Relaxed structures from a DFT study of these cases:
- a 2-atom Ni cluster on bare tetragonal W2N(001), of the β-Mo2N type
- a single Ni adatom on bare tetragonal W2N(001), of the β-Mo2N type
- a 3-atom Ni cluster on bare tetragonal W2N(001), of the β-Mo2N type
- a 4-atom Ni cluster on bare tetragonal W2N(001), of the β-Mo2N type
- a 5-atom Ni cluster on bare tetragonal W2N(001), of the β-Mo2N type
- a 6-atom Ni cluster on bare tetragonal W2N(001), of the β-Mo2N type

They can include metastable forms and reference structures, such as a clean host or a free molecule. Learned potentials proposed many of the starting structures, and made any amorphous part.

A slab (N32Ni3W64), relaxed in PBEsol with the first 48 atoms held:
99
Lattice="12.1025 0 0 0 12.1025 0 0 0 24.8" pbc="T T F"
W 3.026 0 2
W 9.077 0 2
W 0 3.026 2
W 6.051 3.026 2
W 3.026 6.051 2
W 9.077 6.051 2
W 0 9.077 2
W 6.051 9.077 2
N 4.538 1.513 2.143
N 10.59 1.513 2.143
N 1.513 4.538 2.143
N 7.564 4.538 2.143
N 4.538 7.564 2.143
N 10.59 7.564 2.143
N 1.513 10.59 2.143
N 7.564 10.59 2.143
W 0 0 2.286
W 6.051 0 2.286
W 3.026 3.026 2.286
W 9.077 3.026 2.286
W 0 6.051 2.286
W 6.051 6.051 2.286
W 3.026 9.077 2.286
W 9.077 9.077 2.286
W 1.513 1.513 3.96
W 7.564 1.513 3.96
W 4.538 4.538 3.96
W 10.59 4.538 3.96
W 1.513 7.564 3.96
W 7.564 7.564 3.96
W 4.538 10.59 3.96
W 10.59 10.59 3.96
N 3.026 0 4.103
N 9.077 0 4.103
N 0 3.026 4.103
N 6.051 3.026 4.103
N 3.026 6.051 4.103
N 9.077 6.051 4.103
N 0 9.077 4.103
N 6.051 9.077 4.103
W 4.538 1.513 4.246
W 10.59 1.513 4.246
W 1.513 4.538 4.246
W 7.564 4.538 4.246
W 4.538 7.564 4.246
W 10.59 7.564 4.246
W 1.513 10.59 4.246
W 7.564 10.59 4.246
N 1.514 1.507 6.063
N 7.558 1.507 6.051
W 3.022 3.012 6.117
W 9.073 3.021 6.131
N 4.537 4.534 6.058
N 10.586 4.534 6.113
W 0.039 6.089 6.101
W 6.048 6.069 6.118
N 1.523 7.574 6.062
N 7.558 7.565 6.063
W 3.034 9.085 6.113
W 9.063 9.074 6.116
N 4.537 10.588 6.065
N 10.586 10.588 6.058
W 0.017 12.1 6.119
W 6.038 12.09 6.122
W 6.011 2.974 6.296
W 3.062 6.074 6.305
W 9.068 6.051 6.349
W 0.023 9.113 6.305
W 6.028 9.072 6.313
W 3.022 12.079 6.312
W 9.024 12.061 6.295
W 0.001 3.017 6.353
W 7.439 1.387 8.046
W 4.503 1.506 7.966
W 10.519 1.453 8.028
W 1.604 4.53 8.023
W 7.508 4.471 8.028
W 4.539 7.559 7.969
W 10.58 7.655 8.022
W 1.507 10.588 7.969
W 7.556 10.554 7.966
W 1.508 1.506 8.09
W 4.58 4.535 8.053
W 10.879 4.839 8.132
W 1.584 7.632 8.053
W 7.561 7.555 8.09
W 4.523 10.576 8.06
W 10.586 10.631 8.053
N 8.889 2.836 8.215
N 3.073 3.013 8.296
N 6.014 6.08 8.303
N 0.175 6.227 8.319
N 9.063 9.125 8.296
N 0.03 12.064 8.303
N 3.057 9.107 8.352
N 5.979 12.03 8.358
Ni 11.986 3.004 9.227
Ni 9.053 5.936 9.246
Ni 9.635 3.582 9.684

A slab (N32Ni3W64), relaxed in PBEsol with the first 48 atoms held:
99
Lattice="12.1025 0 0 0 12.1025 0 0 0 24.8" pbc="T T F"
W 3.026 0 2
W 9.077 0 2
W 0 3.026 2
W 6.051 3.026 2
W 3.026 6.051 2
W 9.077 6.051 2
W 0 9.077 2
W 6.051 9.077 2
N 4.538 1.513 2.143
N 10.59 1.513 2.143
N 1.513 4.538 2.143
N 7.564 4.538 2.143
N 4.538 7.564 2.143
N 10.59 7.564 2.143
N 1.513 10.59 2.143
N 7.564 10.59 2.143
W 0 0 2.286
W 6.051 0 2.286
W 3.026 3.026 2.286
W 9.077 3.026 2.286
W 0 6.051 2.286
W 6.051 6.051 2.286
W 3.026 9.077 2.286
W 9.077 9.077 2.286
W 1.513 1.513 3.96
W 7.564 1.513 3.96
W 4.538 4.538 3.96
W 10.59 4.538 3.96
W 1.513 7.564 3.96
W 7.564 7.564 3.96
W 4.538 10.59 3.96
W 10.59 10.59 3.96
N 3.026 0 4.103
N 9.077 0 4.103
N 0 3.026 4.103
N 6.051 3.026 4.103
N 3.026 6.051 4.103
N 9.077 6.051 4.103
N 0 9.077 4.103
N 6.051 9.077 4.103
W 4.538 1.513 4.246
W 10.59 1.513 4.246
W 1.513 4.538 4.246
W 7.564 4.538 4.246
W 4.538 7.564 4.246
W 10.59 7.564 4.246
W 1.513 10.59 4.246
W 7.564 10.59 4.246
W 0.053 12.05 6.037
W 6.072 0.01 6.133
N 1.516 1.506 6.061
N 7.571 1.524 6.087
W 3.017 3.022 6.133
N 10.579 4.532 6.087
N 4.519 4.553 6.062
W 12.093 6.03 6.133
W 6.009 6.093 6.107
N 1.508 7.555 6.061
N 7.55 7.583 6.061
W 3.029 9.073 6.118
W 9.08 9.086 6.133
N 4.547 10.595 6.061
N 10.596 10.587 6.061
W 9.095 3.007 6.187
W 0.022 3.068 6.341
W 6.016 3.055 6.303
W 3.02 6.071 6.314
W 9.047 6.086 6.303
W 0.016 9.06 6.3
W 6.032 9.082 6.314
W 3.043 12.087 6.3
W 9.035 12.08 6.34
W 7.45 4.653 7.934
W 1.532 10.571 7.949
W 4.554 1.516 7.97
W 1.491 4.553 8.034
W 10.587 7.549 7.97
W 4.521 7.582 7.972
W 7.55 10.611 8.034
W 10.779 1.324 8.05
W 7.453 1.545 8.122
W 1.588 1.574 8.082
W 4.505 4.55 8.059
W 10.557 4.649 8.122
W 1.512 7.584 8.057
W 7.552 7.597 8.059
W 10.529 10.515 8.082
W 4.518 10.59 8.057
N 0.11 11.993 8.186
N 3.069 3.043 8.331
N 8.831 3.271 8.285
N 0.018 6.109 8.326
N 5.971 6.132 8.341
N 9.059 9.034 8.33
N 3.034 9.068 8.341
N 5.994 12.084 8.326
Ni 9.091 0.116 9.298
Ni 11.987 3.012 9.299
Ni 9.615 2.487 9.706

A slab (N32Ni3W64), relaxed in PBEsol with the first 48 atoms held:
99
Lattice="12.1025 0 0 0 12.1025 0 0 0 24.8" pbc="T T F"
W 3.026 0 2
W 9.077 0 2
W 0 3.026 2
W 6.051 3.026 2
W 3.026 6.051 2
W 9.077 6.051 2
W 0 9.077 2
W 6.051 9.077 2
N 4.538 1.513 2.143
N 10.59 1.513 2.143
N 1.513 4.538 2.143
N 7.564 4.538 2.143
N 4.538 7.564 2.143
N 10.59 7.564 2.143
N 1.513 10.59 2.143
N 7.564 10.59 2.143
W 0 0 2.286
W 6.051 0 2.286
W 3.026 3.026 2.286
W 9.077 3.026 2.286
W 0 6.051 2.286
W 6.051 6.051 2.286
W 3.026 9.077 2.286
W 9.077 9.077 2.286
W 1.513 1.513 3.96
W 7.564 1.513 3.96
W 4.538 4.538 3.96
W 10.59 4.538 3.96
W 1.513 7.564 3.96
W 7.564 7.564 3.96
W 4.538 10.59 3.96
W 10.59 10.59 3.96
N 3.026 0 4.103
N 9.077 0 4.103
N 0 3.026 4.103
N 6.051 3.026 4.103
N 3.026 6.051 4.103
N 9.077 6.051 4.103
N 0 9.077 4.103
N 6.051 9.077 4.103
W 4.538 1.513 4.246
W 10.59 1.513 4.246
W 1.513 4.538 4.246
W 7.564 4.538 4.246
W 4.538 7.564 4.246
W 10.59 7.564 4.246
W 1.513 10.59 4.246
W 7.564 10.59 4.246
W 0.019 0.014 6.108
N 1.511 1.522 6.054
N 7.542 1.507 6.084
W 9.091 3.044 6.108
W 3.009 3.066 6.091
N 4.523 4.543 6.052
N 10.599 4.536 6.054
W 0.04 6.034 6.091
W 6.039 6.049 6.113
N 1.518 7.548 6.052
N 7.557 7.545 6.068
W 3.024 9.065 6.113
N 4.52 10.582 6.068
N 10.584 10.567 6.084
W 5.99 0.043 6.178
W 9.12 9.015 6.177
W 3.007 0.012 6.293
W 9.111 0.034 6.331
W 6.062 3.047 6.309
W 0.043 3.068 6.302
W 9.09 6.033 6.293
W 3.03 6.056 6.331
W 5.948 8.973 6.287
W 0.022 9.088 6.309
W 7.464 10.489 7.785
W 7.551 4.545 7.946
W 1.52 10.577 7.947
W 10.612 1.534 8.01
W 1.524 1.596 8.044
W 1.52 4.545 7.979
W 4.56 4.507 8.047
W 10.673 4.551 8.044
W 1.482 7.586 8.047
W 4.537 7.562 7.99
W 4.448 1.455 8.061
W 7.737 1.75 8.094
W 7.586 7.446 8.136
W 10.532 7.474 8.061
W 4.421 10.612 8.136
W 10.826 10.762 8.093
N 3.038 3.076 8.326
N 6.013 6.029 8.328
N 0.051 6.064 8.326
N 3.004 9.039 8.328
N 0.151 0.109 8.353
N 9.187 3.176 8.353
Ni 6.393 0.022 9.145
Ni 9.099 9.418 9.146
Ni 8.885 11.911 9.095
N 4.565 0.023 9.351
N 9.1 7.59 9.351

A slab (N32Ni3W64, net moment 0.2 μB), relaxed in r2SCAN+rVV10 with the first 48 atoms held:
99
Lattice="12.1025 0 0 0 12.1025 0 0 0 24.8" pbc="T T F"
W 3.026 0 2
W 9.077 0 2
W 0 3.026 2
W 6.051 3.026 2
W 3.026 6.051 2
W 9.077 6.051 2
W 0 9.077 2
W 6.051 9.077 2
N 4.538 1.513 2.143
N 10.59 1.513 2.143
N 1.513 4.538 2.143
N 7.564 4.538 2.143
N 4.538 7.564 2.143
N 10.59 7.564 2.143
N 1.513 10.59 2.143
N 7.564 10.59 2.143
W 0 0 2.286
W 6.051 0 2.286
W 3.026 3.026 2.286
W 9.077 3.026 2.286
W 0 6.051 2.286
W 6.051 6.051 2.286
W 3.026 9.077 2.286
W 9.077 9.077 2.286
W 1.513 1.513 3.96
W 7.564 1.513 3.96
W 4.538 4.538 3.96
W 10.59 4.538 3.96
W 1.513 7.564 3.96
W 7.564 7.564 3.96
W 4.538 10.59 3.96
W 10.59 10.59 3.96
N 3.026 0 4.103
N 9.077 0 4.103
N 0 3.026 4.103
N 6.051 3.026 4.103
N 3.026 6.051 4.103
N 9.077 6.051 4.103
N 0 9.077 4.103
N 6.051 9.077 4.103
W 4.538 1.513 4.246
W 10.59 1.513 4.246
W 1.513 4.538 4.246
W 7.564 4.538 4.246
W 4.538 7.564 4.246
W 10.59 7.564 4.246
W 1.513 10.59 4.246
W 7.564 10.59 4.246
W 0.044 12.059 5.997
W 6.074 0.011 6.135
N 1.509 1.502 6.071
N 7.572 1.526 6.09
W 3.008 3.02 6.145
N 10.577 4.532 6.09
N 4.515 4.551 6.069
W 12.091 6.029 6.135
W 6.008 6.093 6.106
N 1.508 7.553 6.067
N 7.553 7.589 6.068
W 3.031 9.07 6.125
W 9.082 9.094 6.145
N 4.551 10.595 6.067
N 10.603 10.595 6.071
W 9.098 3.003 6.18
W 6.019 3.059 6.319
W 3.025 6.074 6.333
W 9.043 6.083 6.32
W 0.016 9.061 6.316
W 6.026 9.076 6.333
W 3.039 12.084 6.315
W 0.027 3.071 6.365
W 9.03 12.074 6.365
W 7.454 4.649 7.935
W 1.522 10.58 7.943
W 4.557 1.508 7.971
W 1.486 4.562 8.041
W 10.594 7.545 7.971
W 4.524 7.578 7.976
W 7.539 10.617 8.041
W 10.787 1.315 8.064
W 7.446 1.534 8.134
W 1.631 1.606 8.105
W 4.513 4.548 8.074
W 10.569 4.653 8.134
W 1.514 7.596 8.071
W 7.552 7.588 8.074
W 10.495 10.472 8.106
W 4.505 10.587 8.071
N 0.104 11.997 8.136
N 8.835 3.267 8.287
N 5.987 12.076 8.349
N 3.091 3.063 8.371
N 0.025 6.114 8.351
N 5.973 6.128 8.369
N 9.038 9.01 8.37
N 3.034 9.067 8.371
Ni 9.103 0.118 9.306
Ni 11.983 2.997 9.308
Ni 9.614 2.487 9.715

A slab (N32Ni3W64), relaxed in RPBE with the first 48 atoms held:
99
Lattice="12.1025 0 0 0 12.1025 0 0 0 24.8" pbc="T T F"
W 3.026 0 2
W 9.077 0 2
W 0 3.026 2
W 6.051 3.026 2
W 3.026 6.051 2
W 9.077 6.051 2
W 0 9.077 2
W 6.051 9.077 2
N 4.538 1.513 2.143
N 10.59 1.513 2.143
N 1.513 4.538 2.143
N 7.564 4.538 2.143
N 4.538 7.564 2.143
N 10.59 7.564 2.143
N 1.513 10.59 2.143
N 7.564 10.59 2.143
W 0 0 2.286
W 6.051 0 2.286
W 3.026 3.026 2.286
W 9.077 3.026 2.286
W 0 6.051 2.286
W 6.051 6.051 2.286
W 3.026 9.077 2.286
W 9.077 9.077 2.286
W 1.513 1.513 3.96
W 7.564 1.513 3.96
W 4.538 4.538 3.96
W 10.59 4.538 3.96
W 1.513 7.564 3.96
W 7.564 7.564 3.96
W 4.538 10.59 3.96
W 10.59 10.59 3.96
N 3.026 0 4.103
N 9.077 0 4.103
N 0 3.026 4.103
N 6.051 3.026 4.103
N 3.026 6.051 4.103
N 9.077 6.051 4.103
N 0 9.077 4.103
N 6.051 9.077 4.103
W 4.538 1.513 4.246
W 10.59 1.513 4.246
W 1.513 4.538 4.246
W 7.564 4.538 4.246
W 4.538 7.564 4.246
W 10.59 7.564 4.246
W 1.513 10.59 4.246
W 7.564 10.59 4.246
N 1.515 1.511 6.127
N 4.528 4.548 6.125
N 1.508 7.559 6.126
N 7.555 7.574 6.125
N 4.543 10.595 6.126
N 10.592 10.588 6.127
W 0.036 12.066 6.135
W 6.063 0.013 6.215
N 7.565 1.528 6.154
W 3.022 3.02 6.209
W 9.091 3.012 6.236
N 10.575 4.538 6.154
W 12.09 6.039 6.215
W 6.026 6.077 6.191
W 3.027 9.076 6.195
W 9.083 9.081 6.209
W 6.034 3.044 6.405
W 0.024 3.066 6.391
W 3.03 6.072 6.396
W 9.059 6.069 6.405
W 0.009 9.064 6.398
W 6.031 9.072 6.395
W 3.039 12.094 6.398
W 9.037 12.079 6.39
W 4.552 1.516 8.083
W 1.477 4.516 8.139
W 7.489 4.614 8.06
W 4.526 7.577 8.088
W 10.586 7.551 8.083
W 1.518 10.585 8.069
W 7.586 10.625 8.139
W 10.697 1.406 8.197
W 7.529 1.453 8.236
W 1.517 1.588 8.193
W 4.515 4.558 8.163
W 10.65 4.574 8.236
W 1.52 7.576 8.162
W 7.544 7.587 8.162
W 4.527 10.582 8.162
W 10.514 10.585 8.193
N 0.073 12.029 8.344
N 8.896 3.207 8.388
N 3.066 3.035 8.466
N 0.027 6.107 8.486
N 5.99 6.113 8.513
N 9.067 9.036 8.466
N 3.032 9.071 8.496
N 5.996 12.076 8.486
Ni 9.123 0.108 9.694
Ni 11.994 2.98 9.695
Ni 9.569 2.534 10.003

A slab (N32Ni4W64), relaxed in PBEsol with the first 48 atoms held:
100
Lattice="12.1025 0 0 0 12.1025 0 0 0 24.8" pbc="T T F"
W 3.026 0 2
W 9.077 0 2
W 0 3.026 2
W 6.051 3.026 2
W 3.026 6.051 2
W 9.077 6.051 2
W 0 9.077 2
W 6.051 9.077 2
N 4.538 1.513 2.143
N 10.59 1.513 2.143
N 1.513 4.538 2.143
N 7.564 4.538 2.143
N 4.538 7.564 2.143
N 10.59 7.564 2.143
N 1.513 10.59 2.143
N 7.564 10.59 2.143
W 0 0 2.286
W 6.051 0 2.286
W 3.026 3.026 2.286
W 9.077 3.026 2.286
W 0 6.051 2.286
W 6.051 6.051 2.286
W 3.026 9.077 2.286
W 9.077 9.077 2.286
W 1.513 1.513 3.96
W 7.564 1.513 3.96
W 4.538 4.538 3.96
W 10.59 4.538 3.96
W 1.513 7.564 3.96
W 7.564 7.564 3.96
W 4.538 10.59 3.96
W 10.59 10.59 3.96
N 3.026 0 4.103
N 9.077 0 4.103
N 0 3.026 4.103
N 6.051 3.026 4.103
N 3.026 6.051 4.103
N 9.077 6.051 4.103
N 0 9.077 4.103
N 6.051 9.077 4.103
W 4.538 1.513 4.246
W 10.59 1.513 4.246
W 1.513 4.538 4.246
W 7.564 4.538 4.246
W 4.538 7.564 4.246
W 10.59 7.564 4.246
W 1.513 10.59 4.246
W 7.564 10.59 4.246
W 6.081 0.029 6.102
W 12.085 0.036 6.119
N 1.508 1.517 6.062
N 7.572 1.518 6.058
W 3.017 3.025 6.104
W 9.083 3.03 6.11
N 4.538 4.538 6.063
N 10.588 4.537 6.059
W 6.085 6.024 6.102
W 12.093 6.047 6.128
N 1.499 7.564 6.059
N 7.572 7.556 6.059
W 3.024 9.076 6.074
W 9.079 9.064 6.106
N 4.535 10.588 6.109
N 10.584 10.598 6.053
W 3.022 0.005 6.343
W 9.113 0.03 6.304
W 12.069 3.011 6.309
W 6.081 3.052 6.302
W 2.966 6.008 6.285
W 9.075 6.03 6.312
W 12.051 9.034 6.286
W 6.082 9.103 6.312
W 10.583 1.52 7.98
W 4.521 1.584 8.02
W 1.53 4.524 8.019
W 7.559 4.535 7.972
W 10.571 7.568 7.97
W 1.437 10.539 7.999
W 7.639 10.565 8.022
W 10.626 10.588 8.047
W 1.51 1.487 8.087
W 7.612 1.566 8.05
W 10.581 4.515 8.054
W 4.514 4.605 8.081
W 1.402 7.421 8.082
W 4.488 7.505 8.078
W 7.518 7.581 8.081
N 2.805 8.961 8.117
W 4.818 10.832 8.139
N 12.046 0.04 8.311
N 6.205 0.145 8.319
N 3.017 3.036 8.261
N 9.095 3.047 8.347
N 6.1 6.013 8.273
N 12.003 5.98 8.344
N 9.12 9.062 8.284
Ni 5.948 9.055 9.331
Ni 3.006 11.937 9.268
Ni 3.033 6.129 9.5
Ni 3.576 9.486 9.68

A slab (N32Ni4W64, net moment 0.6 μB), relaxed in PBEsol with the first 48 atoms held:
100
Lattice="12.1025 0 0 0 12.1025 0 0 0 24.8" pbc="T T F"
W 3.026 0 2
W 9.077 0 2
W 0 3.026 2
W 6.051 3.026 2
W 3.026 6.051 2
W 9.077 6.051 2
W 0 9.077 2
W 6.051 9.077 2
N 4.538 1.513 2.143
N 10.59 1.513 2.143
N 1.513 4.538 2.143
N 7.564 4.538 2.143
N 4.538 7.564 2.143
N 10.59 7.564 2.143
N 1.513 10.59 2.143
N 7.564 10.59 2.143
W 0 0 2.286
W 6.051 0 2.286
W 3.026 3.026 2.286
W 9.077 3.026 2.286
W 0 6.051 2.286
W 6.051 6.051 2.286
W 3.026 9.077 2.286
W 9.077 9.077 2.286
W 1.513 1.513 3.96
W 7.564 1.513 3.96
W 4.538 4.538 3.96
W 10.59 4.538 3.96
W 1.513 7.564 3.96
W 7.564 7.564 3.96
W 4.538 10.59 3.96
W 10.59 10.59 3.96
N 3.026 0 4.103
N 9.077 0 4.103
N 0 3.026 4.103
N 6.051 3.026 4.103
N 3.026 6.051 4.103
N 9.077 6.051 4.103
N 0 9.077 4.103
N 6.051 9.077 4.103
W 4.538 1.513 4.246
W 10.59 1.513 4.246
W 1.513 4.538 4.246
W 7.564 4.538 4.246
W 4.538 7.564 4.246
W 10.59 7.564 4.246
W 1.513 10.59 4.246
W 7.564 10.59 4.246
W 6.039 0.005 6.13
N 1.519 1.505 6.069
N 7.566 1.515 6.066
W 3.03 3.013 6.13
W 9.071 3.028 6.132
N 4.54 4.54 6.066
N 10.592 4.544 6.087
W 0.005 6.039 6.066
W 6.053 6.046 6.132
N 1.514 7.565 6.059
N 7.57 7.567 6.087
W 3.021 9.076 6.142
W 9.064 9.082 6.069
N 4.53 10.596 6.069
N 10.591 10.59 6.059
W -0.001 12.098 6.142
W 3.036 0.011 6.328
W 0.018 3.015 6.315
W 6.016 2.991 6.311
W 3.024 6.054 6.315
W 0.049 9.126 6.29
W 6.041 9.095 6.315
W 9.078 12.099 6.315
W 9.041 6.015 6.353
W 4.542 1.517 7.984
W 10.602 1.508 7.969
W 1.525 4.529 7.965
W 7.545 4.522 8.028
W 4.536 7.575 7.969
W 10.656 7.628 7.964
W 1.527 10.605 7.975
W 7.553 10.604 7.965
W 1.512 1.528 8.066
W 7.551 1.484 8.059
W 10.523 4.403 8.121
W 4.509 4.525 8.059
W 7.434 7.499 8.12
W 1.536 7.626 8.064
W 4.552 10.589 8.066
W 10.65 10.61 8.064
N 0.108 6.018 8.177
N 9.039 9.186 8.181
N 0.026 0.019 8.349
N 6.023 0.012 8.344
N 9.043 2.944 8.329
N 3.037 2.998 8.344
N 5.971 6.018 8.327
N 3.046 9.104 8.35
Ni 9.035 6.008 9.337
Ni 11.374 6.204 9.828
Ni 9.241 8.346 9.829
Ni 9.788 6.756 11.329

A slab (N32Ni4W64), relaxed in PBEsol with the first 48 atoms held:
100
Lattice="12.1025 0 0 0 12.1025 0 0 0 24.8" pbc="T T F"
W 3.026 0 2
W 9.077 0 2
W 0 3.026 2
W 6.051 3.026 2
W 3.026 6.051 2
W 9.077 6.051 2
W 0 9.077 2
W 6.051 9.077 2
N 4.538 1.513 2.143
N 10.59 1.513 2.143
N 1.513 4.538 2.143
N 7.564 4.538 2.143
N 4.538 7.564 2.143
N 10.59 7.564 2.143
N 1.513 10.59 2.143
N 7.564 10.59 2.143
W 0 0 2.286
W 6.051 0 2.286
W 3.026 3.026 2.286
W 9.077 3.026 2.286
W 0 6.051 2.286
W 6.051 6.051 2.286
W 3.026 9.077 2.286
W 9.077 9.077 2.286
W 1.513 1.513 3.96
W 7.564 1.513 3.96
W 4.538 4.538 3.96
W 10.59 4.538 3.96
W 1.513 7.564 3.96
W 7.564 7.564 3.96
W 4.538 10.59 3.96
W 10.59 10.59 3.96
N 3.026 0 4.103
N 9.077 0 4.103
N 0 3.026 4.103
N 6.051 3.026 4.103
N 3.026 6.051 4.103
N 9.077 6.051 4.103
N 0 9.077 4.103
N 6.051 9.077 4.103
W 4.538 1.513 4.246
W 10.59 1.513 4.246
W 1.513 4.538 4.246
W 7.564 4.538 4.246
W 4.538 7.564 4.246
W 10.59 7.564 4.246
W 1.513 10.59 4.246
W 7.564 10.59 4.246
W 0.006 0.011 6.133
N 1.518 1.52 6.082
N 7.574 1.501 6.068
W 9.072 3.019 6.137
N 4.531 4.533 6.082
N 10.581 4.545 6.062
W 6.04 6.045 6.133
W 12.07 6.083 6.108
N 1.506 7.573 6.062
N 7.567 7.554 6.061
W 3.031 9.082 6.137
W 9.084 9.07 6.118
N 4.55 10.58 6.068
N 10.599 10.586 6.061
W 6.124 12.029 6.061
W 2.996 3.055 6.167
W 12.073 3.038 6.313
W 6.124 3.105 6.3
W 3.013 6.081 6.313
W 9.08 6.064 6.316
W 6.058 9.044 6.312
W 12.09 9.074 6.316
W 2.946 12.03 6.301
W 9.11 12.096 6.312
W 4.646 1.405 7.827
W 10.605 1.513 7.981
W 7.525 4.531 8.049
W 1.412 4.64 7.954
W 4.538 7.548 7.981
W 10.579 7.574 7.971
W 1.52 10.629 8.049
W 7.59 10.563 7.954
W 1.501 1.512 8.116
W 7.618 1.559 8.101
W 4.539 4.55 8.116
W 10.57 4.544 8.058
W 1.507 7.584 8.058
W 7.575 7.568 8.058
W 4.492 10.535 8.101
W 10.585 10.579 8.058
N 6.161 11.992 8.249
N 9.121 3.041 8.332
N 6.058 6.094 8.319
N 3.01 9.032 8.332
N 9.098 9.056 8.341
N 12.059 12.095 8.319
N 2.793 3.258 8.364
N 12.034 6.119 8.351
Ni 3.098 0.059 9.375
Ni 5.992 2.954 9.376
Ni 3.668 2.383 9.743
Ni 5.425 0.626 9.903

A slab (N32Ni4W64), relaxed in PBEsol with the first 48 atoms held:
100
Lattice="12.1025 0 0 0 12.1025 0 0 0 24.8" pbc="T T F"
W 3.026 0 2
W 9.077 0 2
W 0 3.026 2
W 6.051 3.026 2
W 3.026 6.051 2
W 9.077 6.051 2
W 0 9.077 2
W 6.051 9.077 2
N 4.538 1.513 2.143
N 10.59 1.513 2.143
N 1.513 4.538 2.143
N 7.564 4.538 2.143
N 4.538 7.564 2.143
N 10.59 7.564 2.143
N 1.513 10.59 2.143
N 7.564 10.59 2.143
W 0 0 2.286
W 6.051 0 2.286
W 3.026 3.026 2.286
W 9.077 3.026 2.286
W 0 6.051 2.286
W 6.051 6.051 2.286
W 3.026 9.077 2.286
W 9.077 9.077 2.286
W 1.513 1.513 3.96
W 7.564 1.513 3.96
W 4.538 4.538 3.96
W 10.59 4.538 3.96
W 1.513 7.564 3.96
W 7.564 7.564 3.96
W 4.538 10.59 3.96
W 10.59 10.59 3.96
N 3.026 0 4.103
N 9.077 0 4.103
N 0 3.026 4.103
N 6.051 3.026 4.103
N 3.026 6.051 4.103
N 9.077 6.051 4.103
N 0 9.077 4.103
N 6.051 9.077 4.103
W 4.538 1.513 4.246
W 10.59 1.513 4.246
W 1.513 4.538 4.246
W 7.564 4.538 4.246
W 4.538 7.564 4.246
W 10.59 7.564 4.246
W 1.513 10.59 4.246
W 7.564 10.59 4.246
W 0.006 0.006 6.137
N 1.521 1.509 6.072
N 7.572 1.509 6.065
W 3.074 2.977 6.079
W 9.082 3.033 6.135
N 4.542 4.53 6.072
N 10.588 4.546 6.073
W 6.046 6.046 6.137
W 12.059 6.095 6.099
N 1.506 7.566 6.073
N 7.556 7.569 6.065
W 3.019 9.072 6.135
W 9.059 9.094 6.121
N 4.543 10.582 6.065
N 10.585 10.598 6.065
W 6.065 12.089 6.123
W 6.072 3.015 6.315
W 12.027 2.95 6.291
W 3.101 6.127 6.291
W 9.057 6.064 6.315
W 6.066 9.094 6.318
W 12.09 9.096 6.315
W 3.036 12.082 6.315
W 9.06 12.087 6.318
W 1.53 4.522 7.854
W 4.564 1.487 7.959
W 10.606 1.537 8.047
W 7.567 4.538 7.977
W 4.514 7.547 8.047
W 10.55 7.604 7.96
W 1.514 10.587 7.977
W 7.563 10.591 7.979
W 1.461 1.477 8.106
W 7.559 1.504 8.061
W 10.568 4.495 8.107
W 4.573 4.59 8.106
W 1.556 7.585 8.107
W 7.563 7.571 8.061
W 4.547 10.594 8.061
W 10.583 10.591 8.061
N 3.125 2.926 8.241
N 9.03 3.013 8.327
N 6.099 6.067 8.331
N 11.981 6.173 8.267
N 3.038 9.123 8.327
N 9.042 9.112 8.345
N 6.078 12.076 8.344
N 12.087 12.055 8.331
Ni 0.068 3.088 9.409
Ni 2.963 5.983 9.41
Ni 0.633 5.417 9.847
Ni 2.401 3.649 9.869

A slab (N32Ni4W64, net moment 0.8 μB), relaxed in PBEsol with the first 48 atoms held:
100
Lattice="12.1025 0 0 0 12.1025 0 0 0 24.8" pbc="T T F"
W 3.026 0 2
W 9.077 0 2
W 0 3.026 2
W 6.051 3.026 2
W 3.026 6.051 2
W 9.077 6.051 2
W 0 9.077 2
W 6.051 9.077 2
N 4.538 1.513 2.143
N 10.59 1.513 2.143
N 1.513 4.538 2.143
N 7.564 4.538 2.143
N 4.538 7.564 2.143
N 10.59 7.564 2.143
N 1.513 10.59 2.143
N 7.564 10.59 2.143
W 0 0 2.286
W 6.051 0 2.286
W 3.026 3.026 2.286
W 9.077 3.026 2.286
W 0 6.051 2.286
W 6.051 6.051 2.286
W 3.026 9.077 2.286
W 9.077 9.077 2.286
W 1.513 1.513 3.96
W 7.564 1.513 3.96
W 4.538 4.538 3.96
W 10.59 4.538 3.96
W 1.513 7.564 3.96
W 7.564 7.564 3.96
W 4.538 10.59 3.96
W 10.59 10.59 3.96
N 3.026 0 4.103
N 9.077 0 4.103
N 0 3.026 4.103
N 6.051 3.026 4.103
N 3.026 6.051 4.103
N 9.077 6.051 4.103
N 0 9.077 4.103
N 6.051 9.077 4.103
W 4.538 1.513 4.246
W 10.59 1.513 4.246
W 1.513 4.538 4.246
W 7.564 4.538 4.246
W 4.538 7.564 4.246
W 10.59 7.564 4.246
W 1.513 10.59 4.246
W 7.564 10.59 4.246
W 6.039 0.002 6.126
N 1.519 1.506 6.071
N 7.567 1.514 6.068
W 3.027 3.014 6.126
W 9.071 3.028 6.132
N 4.539 4.541 6.068
N 10.592 4.546 6.091
W 0.001 6.043 6.07
W 6.053 6.046 6.131
N 1.514 7.567 6.062
N 7.571 7.567 6.09
W 3.021 9.078 6.141
W 9.069 9.077 6.073
N 4.532 10.596 6.071
N 10.592 10.591 6.062
W 0.001 12.098 6.141
W 3.034 0.009 6.327
W 0.02 3.017 6.316
W 6.02 2.994 6.31
W 3.022 6.053 6.314
W 0.046 9.123 6.293
W 6.043 9.097 6.316
W 9.078 12.098 6.314
W 9.046 6.02 6.359
W 4.544 1.518 7.977
W 10.602 1.508 7.962
W 1.53 4.529 7.962
W 7.543 4.52 8.023
W 4.536 7.576 7.963
W 10.658 7.629 7.971
W 1.528 10.606 7.97
W 7.552 10.609 7.962
W 1.512 1.525 8.069
W 7.552 1.488 8.061
W 10.527 4.396 8.127
W 4.512 4.526 8.061
W 7.426 7.503 8.126
W 1.536 7.624 8.068
W 4.55 10.589 8.068
W 10.648 10.609 8.068
N 0.114 6.016 8.187
N 9.037 9.192 8.191
N 6.022 0.014 8.346
N 9.043 2.943 8.335
N 3.039 2.997 8.346
N 5.97 6.018 8.334
N 0.028 0.019 8.355
N 3.046 9.106 8.355
Ni 9.031 6.004 9.326
Ni 11.367 6.192 9.833
Ni 9.231 8.339 9.834
Ni 9.762 6.731 11.331
